Relaxed surfaces of Ca2Pt8Si (P-6m2)

Miller indices refer to the conventional cell with roughly a = 5.4 Å, c = 7.8 Å. A slab's termination, or an adsorbate's site, needn't be the most stable one. Unless it was free, the lattice is the bulk crystal's, which may come from another functional.

A (0001) slab with H added as an adsorbate (4 Ca, 1 H, 16 Pt and 2 Si atoms), relaxed in r2SCAN with the first 14 atoms held:
23
Lattice="5.4098 0 0 0 9.37 0 0 0 22.9395" pbc="T T F"
Si 0 3.197 6.284
Ca 0 9.328 6.662
Pt 1.377 2.32 7.97
Pt 4.033 2.32 7.97
Pt 0 4.753 7.973
Pt 2.705 0.007 8.058
Pt 1.35 7.063 8.072
Pt 4.06 7.063 8.072
Ca 0 0 10.22
Pt 2.705 1.562 10.22
Pt 0 3.123 10.22
Ca 2.705 4.685 10.22
Pt 0 6.247 10.22
Pt 2.705 7.808 10.22
Pt 1.372 2.348 12.389
Pt 4.038 2.348 12.389
Pt 0 4.691 12.365
Pt 2.705 0.036 12.478
Pt 1.325 6.995 12.467
Pt 4.085 6.995 12.467
H 0 2.164 13.456
Ca 2.705 4.646 13.766
Si 2.705 7.849 14.16

A (0001) slab with H added as an adsorbate (4 Ca, 1 H, 16 Pt and 2 Si atoms), relaxed in r2SCAN with the first 14 atoms held:
23
Lattice="5.4098 0 0 0 9.37 0 0 0 22.9395" pbc="T T F"
Si 0 3.197 6.284
Ca 0 9.328 6.662
Pt 1.377 2.32 7.97
Pt 4.033 2.32 7.97
Pt 0 4.753 7.973
Pt 2.705 0.007 8.058
Pt 1.35 7.063 8.072
Pt 4.06 7.063 8.072
Ca 0 0 10.22
Pt 2.705 1.562 10.22
Pt 0 3.123 10.22
Ca 2.705 4.685 10.22
Pt 0 6.247 10.22
Pt 2.705 7.808 10.22
Pt 2.705 0.107 12.446
Pt 1.353 2.375 12.357
Pt 4.059 2.374 12.358
Pt 0 4.67 12.369
Pt 1.312 6.966 12.482
Pt 4.098 6.966 12.484
Ca 2.706 4.589 13.744
Si 2.705 7.902 14.05
H 2.703 7.882 15.549

A (0001) slab with H added as an adsorbate (4 Ca, 1 H, 16 Pt and 2 Si atoms), relaxed in r2SCAN with the first 14 atoms held:
23
Lattice="5.4098 0 0 0 9.37 0 0 0 22.9395" pbc="T T F"
Si 0 3.197 6.284
Ca 0 9.328 6.662
Pt 1.377 2.32 7.97
Pt 4.033 2.32 7.97
Pt 0 4.753 7.973
Pt 2.705 0.007 8.058
Pt 1.35 7.063 8.072
Pt 4.06 7.063 8.072
Ca 0 0 10.22
Pt 2.705 1.562 10.22
Pt 0 3.123 10.22
Ca 2.705 4.685 10.22
Pt 0 6.247 10.22
Pt 2.705 7.808 10.22
Pt 1.341 2.4 12.382
Pt 4.069 2.4 12.381
Pt 0 4.708 12.361
Pt 2.706 0.04 12.499
Pt 1.325 7.009 12.466
Pt 4.085 7.009 12.466
H 2.701 1.696 13.419
Ca 2.705 4.669 13.773
Si 2.705 7.824 14.169

A (0001) slab (4 Ca, 16 Pt and 2 Si atoms), relaxed in r2SCAN with the first 14 atoms held:
22
Lattice="5.4098 0 0 0 9.37 0 0 0 22.9395" pbc="T T F"
Si 0 3.197 6.284
Ca 0 9.328 6.662
Pt 1.377 2.32 7.97
Pt 4.033 2.32 7.97
Pt 0 4.753 7.973
Pt 2.705 0.007 8.058
Pt 1.35 7.063 8.072
Pt 4.06 7.063 8.072
Ca 0 0 10.22
Pt 2.705 1.562 10.22
Pt 0 3.123 10.22
Ca 2.705 4.685 10.22
Pt 0 6.247 10.22
Pt 2.705 7.808 10.22
Pt 1.354 2.37 12.366
Pt 4.056 2.37 12.366
Pt 0 4.686 12.38
Pt 2.705 0.064 12.469
Pt 1.326 7.002 12.467
Pt 4.084 7.002 12.467
Ca 2.705 4.638 13.774
Si 2.705 7.871 14.151
